Relaxed structures from a DFT study of Ta on In's site in In3AlAs4 (P-43m)

They can include metastable forms and reference structures, such as a clean host or a free molecule. Learned potentials proposed many of the starting structures, and made any amorphous part.

A periodic cell (Al6As24In17Ta, charge +2), relaxed in r2SCAN+rVV10:
48
Lattice="-5.9727 -5.9727 5.9727 -5.9727 5.9727 5.9727 -5.9727 0 -11.9455" pbc="T T T"
As -7.327 1.512 -7.475
In -8.936 -2.944 -6.001
Al -11.908 0.011 -5.992
Al -5.92 0.01 -5.969
In -8.981 3.031 -5.945
As -7.375 -1.421 -4.567
As -10.596 -4.457 -4.465
As -13.297 -1.499 -4.479
As -10.503 1.422 -4.544
As -4.545 1.45 -4.527
Ta -11.946 -2.973 -2.98
In -8.925 0 -3.024
In -2.985 -0.005 -2.987
In -11.94 2.993 -2.989
In -5.979 2.984 -2.955
In -14.956 0.001 -2.945
As -10.59 -1.491 -1.489
As -4.534 -1.431 -1.434
As -13.379 1.43 -1.428
As -7.415 1.409 -1.422
As -10.512 4.535 -1.426
In -8.931 -3.03 0.013
Al -11.979 0.013 0.02
Al -5.968 -0.011 -0.009
Al -0.053 0.011 -0.005
In -8.951 2.978 0.006
As -13.379 -1.42 1.45
As -7.404 -1.428 1.414
As -10.497 1.405 1.417
As -4.57 1.439 1.443
As -7.408 4.54 1.433
In -2.993 -0.006 2.935
In -5.957 -2.992 2.953
In -14.918 -0.003 3.039
In -8.954 -0.022 2.988
In -11.909 2.986 2.963
In -6.002 2.987 3.006
As -7.397 -4.522 4.525
As -4.535 -1.422 4.526
As -13.342 1.442 4.531
As -10.509 -1.426 4.56
As -7.411 1.405 4.557
As -4.57 4.555 4.567
In -8.986 -3.032 5.956
Al -11.949 -0.011 5.982
In -8.965 2.977 5.962
As -10.496 1.406 7.394
As -7.401 4.531 7.397

A periodic cell (Al6As24In17Ta, atomic moments summing to 1.3 μB), relaxed in r2SCAN+rVV10:
48
Lattice="-5.9727 -5.9727 5.9727 -5.9727 5.9727 5.9727 -5.9727 0 -11.9455" pbc="T T T"
In -8.94 0.005 -8.958
As -7.344 1.468 -7.437
In -8.97 -2.986 -5.977
Al -11.935 0.012 -5.978
Al -5.965 0 -5.967
In -8.945 2.987 -5.969
As -10.573 -4.502 -4.506
As -13.309 -1.466 -4.511
As -7.406 -1.429 -4.549
As -10.507 1.434 -4.543
As -4.539 1.432 -4.535
Ta -11.944 -2.983 -2.985
In -5.975 -2.986 -2.988
In -14.917 -0.013 -2.99
In -8.966 -0.014 -2.986
In -2.985 -0.005 -2.987
In -11.942 2.993 -2.985
In -5.973 2.986 -2.98
As -10.58 -1.463 -1.463
As -16.48 -1.425 -1.422
As -4.542 -1.432 -1.429
As -13.379 1.435 -1.427
As -7.405 1.419 -1.432
As -10.511 4.54 -1.42
In -8.969 -2.986 -0.011
Al -11.951 0.012 0.007
Al -5.968 0 0.001
Al -0.006 0.001 -0.004
In -8.953 2.978 0
As -13.374 -1.418 1.439
As -7.405 -1.433 1.421
As -10.509 1.428 1.435
As -4.537 1.429 1.431
As -7.399 4.538 1.432
In -5.966 -2.988 2.979
In -14.946 0.008 2.985
In -8.956 -0.01 2.986
In -5.962 2.988 2.99
As -7.403 -4.54 4.534
As -4.541 -1.418 4.535
As -13.376 1.43 4.543
As -7.401 1.427 4.537
As -10.511 -1.429 4.552
In -8.947 -2.985 5.979
Al -11.949 0 5.975
In -8.96 2.978 5.97
As -10.508 1.42 7.402
As -7.402 4.537 7.395

A periodic cell (Al6As24In17Ta, charge -2, atomic moments summing to 1.3 μB), relaxed in r2SCAN+rVV10:
48
Lattice="-5.9727 -5.9727 5.9727 -5.9727 5.9727 5.9727 -5.9727 0 -11.9455" pbc="T T T"
In -8.869 0.025 -8.9
As -7.217 1.472 -7.44
In -8.905 2.933 -6.053
Al -11.907 -5.95 -5.919
In -9.13 -3.03 -5.948
Al -6.024 -0.075 -5.888
Al -11.948 -0.039 -5.944
As -10.507 1.464 -4.576
As -7.484 -1.513 -4.52
As -10.604 -4.514 -4.368
As -13.215 -1.585 -4.438
As -4.57 1.307 -4.441
In -14.823 -0.055 -2.986
In -8.87 0.121 -3.032
In -11.916 3.014 -2.961
In -5.993 -2.933 -2.874
In -2.908 -0.031 -2.943
Ta -11.658 -2.8 -2.68
As -16.445 -1.396 -1.4
As -4.521 -1.388 -1.36
As -10.502 -1.008 -1.351
As -13.423 1.514 -1.392
As -7.327 1.491 -1.413
As -10.481 4.566 -1.406
In -9.686 -3.585 -0.722
In -8.969 2.966 0.012
Al -6.029 -0.036 0.093
Al -12.006 0.18 0.112
As -7.601 -1.61 1.178
As -13.317 -1.477 1.385
As -7.36 4.498 1.448
As -4.523 1.401 1.474
As -10.516 1.511 1.554
In -6.048 -2.901 2.863
In -8.848 -0.068 2.886
In -14.851 -0.043 2.923
In -11.852 -2.949 3
In -5.919 2.978 3.038
As -7.33 -4.526 4.537
As -4.576 -1.406 4.496
As -7.391 1.397 4.546
As -10.409 -1.421 4.553
As -13.31 1.36 4.579
In -8.914 -3.022 6.007
Al -11.882 -0.043 5.997
In -8.973 2.936 5.977
As -7.399 4.519 7.391
As -10.481 1.389 7.454

A periodic cell (Al6As24In17Ta, charge -2, atomic moments summing to 2.2 μB), relaxed in r2SCAN+rVV10:
48
Lattice="-5.9727 -5.9727 5.9727 -5.9727 5.9727 5.9727 -5.9727 0 -11.9455" pbc="T T T"
As -7.393 -1.419 -10.516
In -8.909 0.044 -8.928
As -10.488 -1.417 -7.409
As -7.32 1.461 -7.396
In -8.982 -3.029 -5.972
Al -11.931 -0.007 -5.983
In -8.928 2.949 -5.97
Al -5.989 -0.017 -5.937
As -10.609 -4.491 -4.53
As -13.28 -1.485 -4.537
As -7.434 -1.455 -4.532
As -10.508 1.405 -4.541
As -4.538 1.42 -4.536
Ta -11.974 -3.007 -2.99
In -5.995 -2.994 -2.981
In -2.989 -0.013 -2.988
In -11.94 2.968 -2.988
In -8.998 -0.051 -2.939
As -10.618 -1.506 -1.458
As -16.449 -1.445 -1.435
As -4.561 -1.43 -1.423
As -13.367 1.409 -1.431
As -7.393 1.437 -1.441
As -10.523 4.555 -1.424
In -8.984 -2.958 -0.013
Al -11.945 -0.016 0.005
Al -5.974 0.02 0.009
In -8.953 2.997 -0.013
As -13.393 -1.417 1.441
As -7.404 -1.407 1.436
As -10.516 1.445 1.429
As -4.517 1.431 1.425
As -7.385 4.547 1.423
In -11.934 -2.962 2.98
In -5.972 -2.966 2.995
In -14.981 0.045 2.954
In -8.953 0.033 2.992
In -5.942 2.993 2.978
As -7.4 -4.56 4.53
As -10.508 -1.404 4.548
As -13.397 1.428 4.548
As -7.388 1.456 4.542
In -8.923 -2.971 5.979
Al -11.944 0.021 5.966
In -8.959 2.999 5.98
As -10.52 1.439 7.41
In -8.914 -0.038 8.912
Al -11.926 -0.01 11.921

A periodic cell (Al6As24In17Ta, charge -4), relaxed in r2SCAN+rVV10:
48
Lattice="-5.9727 -5.9727 5.9727 -5.9727 5.9727 5.9727 -5.9727 0 -11.9455" pbc="T T T"
As -7.375 -1.406 -10.474
In -8.857 0.14 -8.87
As -7.079 1.627 -7.532
In -8.841 2.944 -6.075
In -9.029 -3.017 -5.988
Al -5.943 0.041 -5.982
Al -11.867 -5.867 -5.851
As -7.316 -1.469 -4.652
As -10.504 1.495 -4.637
As -4.536 1.401 -4.467
As -13.085 -1.546 -4.368
As -10.568 -4.351 -4.334
In -9.539 -0.723 -3.527
In -14.84 -0.088 -3.046
In -2.927 0.007 -2.97
In -11.864 3.009 -2.964
In -5.972 -2.838 -2.853
In -6.004 2.884 -2.837
Ta -11.423 -2.492 -2.506
As -7.584 1.214 -1.593
As -13.437 1.492 -1.465
As -16.439 -1.366 -1.368
As -10.44 4.562 -1.386
As -4.51 -1.311 -1.31
As -10.388 -0.872 -0.921
In -9.5 -3.467 -0.695
In -8.92 2.857 -0.045
Al -6.11 0.068 0.052
Al -12.189 0.193 0.203
As -7.557 -1.597 1.209
As -7.383 4.508 1.415
As -13.383 -1.498 1.501
As -4.548 1.449 1.461
As -10.594 1.554 1.561
In -8.973 -0.096 2.844
In -6.004 -2.855 2.909
In -14.932 0 2.93
In -5.935 3.022 3.048
As -7.314 -4.51 4.547
As -4.542 -1.347 4.534
As -13.242 1.336 4.522
As -7.464 1.405 4.481
As -10.43 -1.488 4.579
Al -11.861 -0.044 5.981
Al -6.025 0.043 5.977
In -8.941 2.989 5.986
In -8.828 -2.967 6.097
As -10.485 1.422 7.436

A periodic cell (Al6As24In17Ta, charge -3, atomic moments summing to 0.6 μB), relaxed in r2SCAN+rVV10:
48
Lattice="-5.9727 -5.9727 5.9727 -5.9727 5.9727 5.9727 -5.9727 0 -11.9455" pbc="T T T"
As -7.377 -1.405 -10.493
In -8.872 0.111 -8.904
As -7.132 1.603 -7.529
As -10.487 -1.363 -7.394
In -8.833 2.978 -6.067
In -9 -3.065 -5.983
Al -5.981 0.021 -5.96
Al -11.881 -5.857 -5.856
As -10.558 1.558 -4.683
As -7.367 -1.477 -4.616
As -13.117 -1.551 -4.386
As -4.587 1.352 -4.414
As -10.588 -4.349 -4.33
In -9.607 -0.614 -3.595
In -14.849 -0.077 -3.059
In -2.913 -0.013 -2.956
In -5.976 -2.855 -2.864
In -11.882 3.038 -2.946
In -6.002 2.921 -2.813
Ta -11.414 -2.489 -2.488
As -7.57 1.238 -1.581
As -13.397 1.451 -1.473
As -16.435 -1.346 -1.367
As -10.444 4.576 -1.379
As -4.518 -1.33 -1.319
As -10.231 -0.924 -0.947
In -9.517 -3.539 -0.583
In -8.908 2.876 -0.039
Al -12.092 0.148 0.149
Al -6.104 0.058 0.051
As -7.545 -1.604 1.223
As -7.371 4.509 1.423
As -13.346 -1.48 1.481
As -4.552 1.457 1.468
As -10.576 1.55 1.543
In -8.953 -0.087 2.839
In -5.991 -2.849 2.925
In -14.928 0.001 2.907
In -5.932 3.03 3.063
As -7.32 -4.502 4.546
As -13.27 1.345 4.521
As -7.47 1.41 4.474
As -10.418 -1.458 4.582
Al -11.868 -0.026 5.99
Al -6.038 0.033 5.958
In -8.947 2.984 5.981
In -8.848 -2.976 6.077
As -10.485 1.434 7.441

A periodic cell (Al6As24In17Ta, charge -3, atomic moments summing to 1.7 μB), relaxed in r2SCAN+rVV10:
48
Lattice="-5.9727 -5.9727 5.9727 -5.9727 5.9727 5.9727 -5.9727 0 -11.9455" pbc="T T T"
As -7.373 -1.395 -10.477
In -8.901 0.081 -8.89
As -7.191 1.585 -7.528
As -10.444 -1.404 -7.35
In -8.85 -3.071 -5.988
Al -5.968 0.054 -5.991
In -8.808 2.998 -6.012
As -10.517 1.535 -4.655
As -7.359 -1.385 -4.564
As -10.582 -4.427 -4.518
As -13.204 -1.495 -4.528
As -4.564 1.434 -4.468
In -9.767 -0.771 -3.653
In -2.993 -0.027 -2.981
In -11.89 2.997 -2.972
In -6.001 -2.886 -2.909
Ta -11.665 -2.732 -2.886
In -6.075 2.911 -2.842
As -7.608 1.201 -1.586
As -13.298 1.349 -1.472
As -16.422 -1.416 -1.423
As -10.483 4.554 -1.384
As -4.546 -1.373 -1.34
As -10.425 -1.335 -1.089
In -8.872 2.904 -0.062
Al -17.86 0.013 0.018
Al -6.047 0.112 -0.01
Al -11.939 0.04 0.149
In -8.914 -2.998 0.157
As -4.53 1.45 1.437
As -7.389 4.546 1.411
As -13.371 -1.401 1.524
As -7.327 -1.394 1.515
As -10.532 1.553 1.508
In -9.012 0.009 2.969
In -15.011 0.05 2.962
In -5.936 3.023 2.994
In -5.911 -2.961 3.068
As -7.391 -4.563 4.546
As -7.442 1.47 4.498
As -10.528 -1.43 4.561
As -13.402 1.459 4.568
Al -5.993 0.065 5.938
In -8.907 -2.949 6.013
Al -11.937 0.038 5.969
In -8.931 3.022 6.006
As -10.493 1.45 7.421
In -8.888 -0.072 8.878

A periodic cell (Al6As24In17Ta, charge -1, atomic moments summing to 0.7 μB), relaxed in r2SCAN+rVV10:
48
Lattice="-5.9727 -5.9727 5.9727 -5.9727 5.9727 5.9727 -5.9727 0 -11.9455" pbc="T T T"
In -8.913 0.001 -8.925
As -7.306 1.473 -7.437
In -8.972 -3 -5.972
Al -11.928 0.008 -5.977
Al -5.965 -0.012 -5.964
In -8.923 2.983 -5.987
As -10.498 1.439 -4.555
As -10.6 -4.492 -4.514
As -13.261 -1.489 -4.509
As -7.41 -1.425 -4.546
As -4.521 1.421 -4.545
Ta -11.937 -2.992 -2.99
In -5.984 -2.991 -2.993
In -8.98 -0.018 -2.967
In -2.979 -0.008 -2.988
In -11.937 2.985 -2.99
As -10.607 -1.479 -1.478
As -16.463 -1.423 -1.436
As -4.546 -1.435 -1.432
As -13.371 1.431 -1.432
As -7.389 1.427 -1.438
As -10.509 4.536 -1.423
In -8.971 -2.982 -0.043
Al -11.942 0.009 -0.004
Al -5.966 0.003 0.004
In -8.946 2.978 -0.006
As -13.354 -1.423 1.435
As -7.413 -1.436 1.411
As -10.503 1.427 1.434
As -4.525 1.409 1.438
As -7.387 4.534 1.43
In -14.963 0.004 2.942
In -11.924 -2.989 2.98
In -5.979 -2.984 2.985
In -8.956 -0.017 2.986
In -5.944 2.981 2.988
As -7.403 -4.553 4.538
As -4.541 -1.423 4.534
As -13.375 1.408 4.529
As -7.398 1.425 4.533
As -10.5 -1.439 4.56
In -8.929 -2.985 6.002
Al -11.943 0.005 5.969
In -8.96 2.977 5.969
Al -5.962 5.961 5.96
As -10.518 1.433 7.404
As -7.394 4.532 7.39
In -8.918 -0.022 8.914

A periodic cell (Al6As24In17Ta, charge -1, atomic moments summing to 1.8 μB), relaxed in r2SCAN+rVV10:
48
Lattice="-5.9727 -5.9727 5.9727 -5.9727 5.9727 5.9727 -5.9727 0 -11.9455" pbc="T T T"
In -8.938 -0.002 -8.948
As -7.384 1.438 -7.377
In -8.968 -2.997 -5.994
Al -11.939 -0.001 -5.969
In -8.951 2.991 -5.959
Al -5.977 -0.006 -5.941
As -10.556 -4.498 -4.538
As -13.248 -1.499 -4.492
As -7.428 -1.435 -4.54
As -10.508 1.423 -4.539
As -4.535 1.437 -4.534
Ta -11.968 -3.077 -2.963
In -5.988 -2.98 -2.989
In -14.883 -0.037 -3.026
In -8.992 -0.031 -2.954
In -2.984 -0.001 -2.985
In -11.937 2.977 -2.986
As -10.621 -1.498 -1.492
As -16.466 -1.419 -1.432
As -4.551 -1.424 -1.426
As -13.367 1.419 -1.439
As -7.398 1.436 -1.439
As -10.519 4.55 -1.419
In -8.988 -2.967 -0.034
Al -11.939 -0.007 -0.011
Al -5.97 0.023 0.004
In -8.953 2.987 -0.004
As -13.366 -1.418 1.436
As -7.416 -1.416 1.41
As -10.517 1.438 1.431
As -4.528 1.433 1.437
As -7.394 4.546 1.426
In -11.931 -2.97 2.999
In -5.977 -2.976 2.97
In -14.955 0.01 2.965
In -8.953 0.02 2.984
In -5.955 2.998 2.99
As -7.409 -4.532 4.534
As -4.548 -1.423 4.535
As -13.385 1.427 4.539
As -7.394 1.441 4.541
As -10.496 -1.409 4.562
In -8.927 -2.958 6.003
Al -11.945 0.018 5.972
In -8.962 2.99 5.97
As -10.507 1.429 7.408
As -7.392 4.544 7.393
Al -11.938 0.007 11.928

A periodic cell (Al6As24In17Ta, charge +1, atomic moments summing to 0.7 μB), relaxed in r2SCAN+rVV10:
48
Lattice="-5.9727 -5.9727 5.9727 -5.9727 5.9727 5.9727 -5.9727 0 -11.9455" pbc="T T T"
As -7.309 1.465 -7.454
As -10.518 4.541 -7.396
In -8.957 -2.973 -5.982
Al -11.91 0.017 -5.997
Al -5.933 -0.009 -5.965
In -8.946 3.003 -5.973
As -7.386 -1.438 -4.557
As -10.489 1.428 -4.552
As -10.6 -4.502 -4.495
As -13.277 -1.47 -4.509
As -4.536 1.44 -4.533
Ta -11.942 -2.981 -2.986
In -14.928 -0.016 -2.973
In -8.944 -0.018 -3.009
In -2.978 -0.004 -2.991
In -11.935 2.988 -2.992
In -5.972 2.982 -2.969
As -10.598 -1.467 -1.472
As -4.531 -1.431 -1.434
As -13.381 1.432 -1.43
As -7.407 1.407 -1.432
As -10.502 4.527 -1.426
In -8.951 -3.01 -0.011
Al -11.963 0.018 0.017
Al -5.963 -0.009 -0.008
Al -0.026 -0.006 -0.015
In -8.942 2.972 0.002
As -13.372 -1.422 1.442
As -7.402 -1.435 1.41
As -10.499 1.418 1.427
As -4.544 1.429 1.434
As -7.398 4.538 1.428
In -5.954 -2.99 2.96
In -14.933 -0.001 3.007
In -8.95 -0.019 2.983
In -2.968 -0.004 2.956
In -11.921 2.984 2.977
In -5.976 2.984 2.987
As -7.393 -4.531 4.524
As -4.528 -1.423 4.526
As -13.356 1.431 4.531
As -7.398 1.418 4.538
As -10.502 -1.432 4.556
In -8.953 -3.01 5.972
Al -11.944 -0.009 5.975
In -8.959 2.972 5.96
As -10.494 1.407 7.395
As -7.398 4.525 7.389

A periodic cell (Al12As48In35Ta, charge +2), relaxed in r2SCAN+rVV10:
96
Lattice="5.9727 11.9455 5.9727 5.9727 5.9727 -11.9455 -5.9727 11.9455 -5.9727" pbc="T T T"
As 1.352 19.43 -16.409
In 3.004 17.905 -14.88
As 1.419 16.469 -13.377
As 4.524 25.308 -13.361
In 3.004 14.931 -11.937
Al 0.037 17.912 -11.939
In 3.01 20.861 -11.919
As 1.436 13.366 -10.521
As 7.391 13.394 -10.513
As -1.423 16.498 -10.536
As 4.544 16.504 -10.518
As 1.416 19.354 -10.501
As 4.53 22.472 -10.518
As 7.393 25.309 -10.52
As 4.613 10.443 -10.439
Ta 5.968 8.965 -8.96
In 0.002 14.939 -8.951
In 5.973 14.961 -8.956
In 2.992 17.924 -8.951
In 5.97 20.901 -8.958
In 2.974 23.889 -8.95
In 5.967 26.852 -8.961
In 2.963 11.973 -8.906
In 0 20.912 -8.933
As 4.618 7.486 -7.478
As 7.325 10.436 -7.481
As 1.392 10.522 -7.403
As -1.457 13.372 -7.397
As 4.553 13.394 -7.401
As 1.428 16.5 -7.399
As 7.402 16.506 -7.398
As 4.539 19.359 -7.395
As 1.426 22.468 -7.39
As 7.413 22.475 -7.398
As 4.545 25.309 -7.399
In 2.964 9.019 -5.954
Al -0.016 11.962 -5.957
Al 5.939 11.954 -5.965
In 2.981 14.946 -5.964
In 8.94 14.933 -5.98
In -2.968 14.988 -5.99
Al 0.01 17.933 -5.969
Al 5.96 17.92 -5.98
Al 11.903 17.915 -5.977
In 2.978 20.909 -5.967
In 8.931 20.862 -5.998
Al 5.967 23.881 -5.966
In 2.993 26.871 -5.979
As 1.439 7.401 -4.56
As 7.4 13.358 -4.557
As -1.455 10.522 -4.547
As 4.553 10.521 -4.529
As 1.431 13.376 -4.546
As -1.406 16.49 -4.536
As 4.545 16.498 -4.545
As 10.518 16.475 -4.542
As 1.424 19.359 -4.531
As 7.373 19.361 -4.539
As 4.529 22.472 -4.542
In 3.004 5.986 -2.99
In 0.007 8.968 -2.983
In 2.989 11.966 -2.977
In 0.029 14.939 -2.981
In 5.976 14.938 -3.002
In 2.982 17.923 -2.989
In 8.938 17.91 -3.036
In -0.021 20.906 -2.979
In 5.935 20.911 -2.987
In 2.96 23.89 -2.991
As 1.42 4.547 -1.45
As -1.425 7.386 -1.423
As 4.543 7.405 -1.418
As 1.433 10.524 -1.428
As -1.405 13.384 -1.431
As 4.556 13.388 -1.431
As 1.436 16.497 -1.425
As 7.422 16.5 -1.432
As 4.533 19.35 -1.427
As 1.41 22.475 -1.409
Al 0.038 5.984 -0.009
In 2.994 8.974 0
Al 0.012 11.947 0.009
Al 5.97 11.949 -0.002
In 2.992 14.938 -0.006
Al -0.002 17.906 -0.004
Al 5.973 17.925 -0.018
In 2.968 20.897 -0.003
As 4.545 10.528 1.434
As 1.433 13.388 1.427
As 7.399 13.38 1.418
As 4.551 16.501 1.412
In 3.004 5.997 2.941
In 2.978 11.95 2.978
In 5.969 14.937 2.957
In 2.994 17.918 2.971
As 4.551 13.385 4.528

A periodic cell (Al12As48In35Ta, atomic moments summing to 1.3 μB), relaxed in r2SCAN+rVV10:
96
Lattice="5.9727 11.9455 5.9727 5.9727 5.9727 -11.9455 -5.9727 11.9455 -5.9727" pbc="T T T"
As 1.358 19.391 -16.447
In 0 14.932 -14.933
In 2.973 17.931 -14.937
As 1.43 16.486 -13.374
As 4.539 19.349 -13.376
As 4.533 25.312 -13.375
In 2.973 20.908 -11.958
In 2.999 8.964 -11.934
Al 0.003 11.944 -11.943
In -2.984 14.932 -11.945
In 2.989 14.931 -11.947
Al 0.008 17.919 -11.946
Al 5.966 17.921 -11.947
Al 5.968 23.889 -11.946
As 4.612 10.476 -10.475
As 1.436 13.368 -10.515
As -1.422 16.491 -10.521
As 4.542 16.493 -10.517
As 1.429 19.348 -10.512
As 7.396 19.349 -10.52
As 4.537 22.461 -10.522
In 3 5.989 -8.957
In 0.004 8.962 -8.959
Ta 5.971 8.963 -8.961
In 3 11.935 -8.961
In 8.942 11.934 -8.957
In 0.001 14.93 -8.957
In 5.971 14.936 -8.959
In 2.985 17.92 -8.956
In 5.973 20.908 -8.958
In 2.985 23.894 -8.959
As 4.614 7.447 -7.444
As 1.428 10.521 -7.4
As 7.331 10.474 -7.445
As -1.436 13.375 -7.396
As 4.542 13.38 -7.4
As 1.424 16.492 -7.398
As 7.401 16.494 -7.401
As 4.545 19.35 -7.4
As 1.428 22.465 -7.4
As 7.41 22.464 -7.395
As 4.547 25.319 -7.399
Al 0.004 5.976 -5.975
In 2.999 8.96 -5.986
Al -0.001 11.947 -5.972
Al 5.965 11.946 -5.973
In -3 14.929 -5.962
In 2.985 14.935 -5.972
In 8.955 14.931 -5.973
Al -0.005 17.919 -5.971
Al 5.975 17.922 -5.972
Al 11.937 17.918 -5.973
In 2.985 20.906 -5.971
As 1.437 7.406 -4.552
As -1.436 10.525 -4.544
As 4.542 10.52 -4.541
As 1.426 13.378 -4.544
As 7.397 13.371 -4.547
As -1.434 16.492 -4.545
As 4.545 16.495 -4.545
As 10.514 16.487 -4.546
As 1.424 19.349 -4.543
As 7.403 19.349 -4.544
As 4.545 22.464 -4.544
In -0.001 2.989 -2.988
In -2.985 5.976 -2.989
In 2.99 5.973 -2.99
In 0.001 8.964 -2.991
In 5.971 8.961 -2.986
In 2.985 11.951 -2.986
In -0.006 14.934 -2.987
In 5.976 14.939 -2.988
In 2.985 17.922 -2.986
In -0.008 20.904 -2.984
In 2.983 23.891 -2.987
As 1.43 4.547 -1.432
As -1.425 7.4 -1.429
As 4.541 7.403 -1.428
As 1.425 10.522 -1.429
As 4.546 13.379 -1.43
As 1.425 16.491 -1.429
As 7.411 16.499 -1.43
As 4.546 19.349 -1.429
As 1.423 22.465 -1.426
Al 0.007 5.974 -0.001
In 2.984 8.963 -0.001
Al 5.973 11.948 -0.001
In 2.985 14.935 -0.001
In 2.985 20.905 -0.002
As 1.428 7.407 1.428
As 4.544 10.521 1.427
As 7.4 13.376 1.427
As 4.547 16.494 1.424
As 1.426 19.345 1.425
In 2.983 11.95 2.983
As 4.543 13.376 4.54

A periodic cell (Al12As48In35Ta, charge +1, atomic moments summing to 0.7 μB), relaxed in r2SCAN+rVV10:
96
Lattice="5.9727 11.9455 5.9727 5.9727 5.9727 -11.9455 -5.9727 11.9455 -5.9727" pbc="T T T"
As 1.334 19.394 -16.446
In 2.98 17.923 -14.913
As 1.43 16.471 -13.376
As 4.518 25.305 -13.367
Al 0.004 11.936 -11.941
In -2.976 14.925 -11.947
In 3.005 14.927 -11.945
Al 0.03 17.903 -11.935
Al 5.97 17.922 -11.943
In 2.983 20.886 -11.944
Al 5.965 23.881 -11.949
As 4.631 10.47 -10.472
As 1.444 13.362 -10.519
As -1.414 16.482 -10.523
As 4.543 16.498 -10.516
As 1.427 19.348 -10.504
As 4.527 22.466 -10.521
As 7.393 25.31 -10.521
Ta 5.972 8.962 -8.962
In 5.972 14.947 -8.958
In 8.945 17.924 -8.969
In 5.969 20.905 -8.958
In 2.977 23.892 -8.952
In 5.97 26.864 -8.961
In 2.99 11.946 -8.935
In 0.004 14.922 -8.947
In 2.993 17.923 -8.949
As 4.638 7.452 -7.448
As 1.415 10.517 -7.403
As 7.308 10.468 -7.447
As -1.454 13.366 -7.393
As 4.543 13.39 -7.399
As 1.423 16.497 -7.399
As 7.399 16.499 -7.4
As 4.545 19.355 -7.392
As 1.425 22.465 -7.395
As 7.418 22.467 -7.398
As 4.55 25.309 -7.399
Al 0.008 5.978 -5.983
In 2.991 8.985 -5.977
Al -0.008 11.951 -5.966
Al 5.946 11.958 -5.959
In 2.98 14.944 -5.968
In 8.94 14.93 -5.974
In -2.99 14.954 -5.97
Al -0.002 17.923 -5.97
Al 5.972 17.921 -5.972
Al 11.915 17.904 -5.987
In 2.979 20.907 -5.968
In 8.96 20.885 -5.976
As 1.445 7.403 -4.556
As -1.453 10.525 -4.55
As 4.543 10.521 -4.532
As 1.427 13.376 -4.547
As 7.395 13.37 -4.542
As -1.425 16.487 -4.538
As 4.546 16.497 -4.544
As 10.513 16.475 -4.546
As 1.422 19.349 -4.539
As 7.394 19.357 -4.537
As 4.537 22.467 -4.544
In 3.006 5.975 -2.992
In 0.006 8.972 -2.994
In 5.973 8.962 -2.974
In 2.984 11.959 -2.979
In 0.012 14.935 -2.985
In 5.979 14.946 -2.989
In 2.983 17.921 -2.988
In 8.967 17.927 -3.009
In -0.023 20.895 -2.987
In 5.955 20.908 -2.986
In 2.967 23.885 -2.991
As 1.431 4.546 -1.445
As -1.417 7.396 -1.437
As 4.543 7.405 -1.423
As 1.426 10.525 -1.426
As -1.426 13.382 -1.435
As 4.552 13.386 -1.43
As 1.43 16.494 -1.427
As 7.428 16.503 -1.429
As 4.54 19.347 -1.428
As 1.411 22.456 -1.427
Al 0.03 5.984 -0.014
In 2.992 8.972 0
Al 5.971 11.949 -0.002
In 2.989 14.937 -0.005
In 2.973 20.896 -0.005
As 1.427 7.417 1.428
As 4.544 10.528 1.431
As 1.423 13.385 1.422
As 7.4 13.377 1.422
As 4.553 16.497 1.415
In 2.977 5.971 2.966
In 5.971 14.934 2.971
In 2.995 17.92 2.974
As 4.542 13.377 4.528

A periodic cell (Al6As24In17Ta, charge +2), relaxed in HSE06:
48
Lattice="-5.9727 -5.9727 5.9727 -5.9727 5.9727 5.9727 -5.9727 0 -11.9455" pbc="T T T"
As -7.327 1.512 -7.475
In -8.936 -2.944 -6.001
Al -11.908 0.011 -5.992
Al -5.92 0.01 -5.969
In -8.981 3.031 -5.945
As -7.375 -1.421 -4.567
As -10.596 -4.457 -4.465
As -13.297 -1.499 -4.479
As -10.503 1.422 -4.544
As -4.545 1.45 -4.527
Ta -11.946 -2.973 -2.98
In -8.925 0 -3.024
In -2.985 -0.005 -2.987
In -11.94 2.993 -2.989
In -5.979 2.984 -2.955
In -14.956 0.001 -2.945
As -10.59 -1.491 -1.489
As -4.534 -1.431 -1.434
As -13.379 1.43 -1.428
As -7.415 1.409 -1.422
As -10.512 4.535 -1.426
In -8.931 -3.03 0.013
Al -11.979 0.013 0.02
Al -5.968 -0.011 -0.009
Al -0.053 0.011 -0.005
In -8.951 2.978 0.006
As -13.379 -1.42 1.45
As -7.404 -1.428 1.414
As -10.497 1.405 1.417
As -4.57 1.439 1.443
As -7.408 4.54 1.433
In -2.993 -0.006 2.935
In -5.957 -2.992 2.953
In -14.918 -0.003 3.039
In -8.954 -0.022 2.988
In -11.909 2.986 2.963
In -6.002 2.987 3.006
As -7.397 -4.522 4.525
As -4.535 -1.422 4.526
As -13.342 1.442 4.531
As -10.509 -1.426 4.56
As -7.411 1.405 4.557
As -4.57 4.555 4.567
In -8.986 -3.032 5.956
Al -11.949 -0.011 5.982
In -8.965 2.977 5.962
As -10.496 1.406 7.394
As -7.401 4.531 7.397

A periodic cell (Al6As24In17Ta, net moment 2 μB), relaxed in HSE06:
48
Lattice="-5.9727 -5.9727 5.9727 -5.9727 5.9727 5.9727 -5.9727 0 -11.9455" pbc="T T T"
In -8.94 0.005 -8.958
As -7.344 1.468 -7.437
In -8.97 -2.986 -5.977
Al -11.935 0.012 -5.978
Al -5.965 0 -5.967
In -8.945 2.987 -5.969
As -10.573 -4.502 -4.506
As -13.309 -1.466 -4.511
As -7.406 -1.429 -4.549
As -10.507 1.434 -4.543
As -4.539 1.432 -4.535
Ta -11.944 -2.983 -2.985
In -5.975 -2.986 -2.988
In -14.917 -0.013 -2.99
In -8.966 -0.014 -2.986
In -2.985 -0.005 -2.987
In -11.942 2.993 -2.985
In -5.973 2.986 -2.98
As -10.58 -1.463 -1.463
As -16.48 -1.425 -1.422
As -4.542 -1.432 -1.429
As -13.379 1.435 -1.427
As -7.405 1.419 -1.432
As -10.511 4.54 -1.42
In -8.969 -2.986 -0.011
Al -11.951 0.012 0.007
Al -5.968 0 0.001
Al -0.006 0.001 -0.004
In -8.953 2.978 0
As -13.374 -1.418 1.439
As -7.405 -1.433 1.421
As -10.509 1.428 1.435
As -4.537 1.429 1.431
As -7.399 4.538 1.432
In -5.966 -2.988 2.979
In -14.946 0.008 2.985
In -8.956 -0.01 2.986
In -5.962 2.988 2.99
As -7.403 -4.54 4.534
As -4.541 -1.418 4.535
As -13.376 1.43 4.543
As -7.401 1.427 4.537
As -10.511 -1.429 4.552
In -8.947 -2.985 5.979
Al -11.949 0 5.975
In -8.96 2.978 5.97
As -10.508 1.42 7.402
As -7.402 4.537 7.395
